Relaxed crystal structures

Na2SrAs2 (I4/mmm), relaxed in r2SCAN:
{"group": "I4/mmm", "cell": {"a": 4.511, "c": 12.489}, "sites": [["Sr", "2a", 0, 0, 0], ["Na", "4d", 0, 0.5, 0.25], ["As", "4e", 0, 0, 0.3999]]}

KSrAs (P-62m), relaxed in r2SCAN:
{"group": "P-62m", "cell": {"a": 8.36, "c": 4.797}, "sites": [["Sr", "3f", 0.5908, 0, 0], ["K", "3g", 0.2482, 0, 0.5], ["As", "1a", 0, 0, 0], ["As", "2d", "1/3", "2/3", 0.5]]}
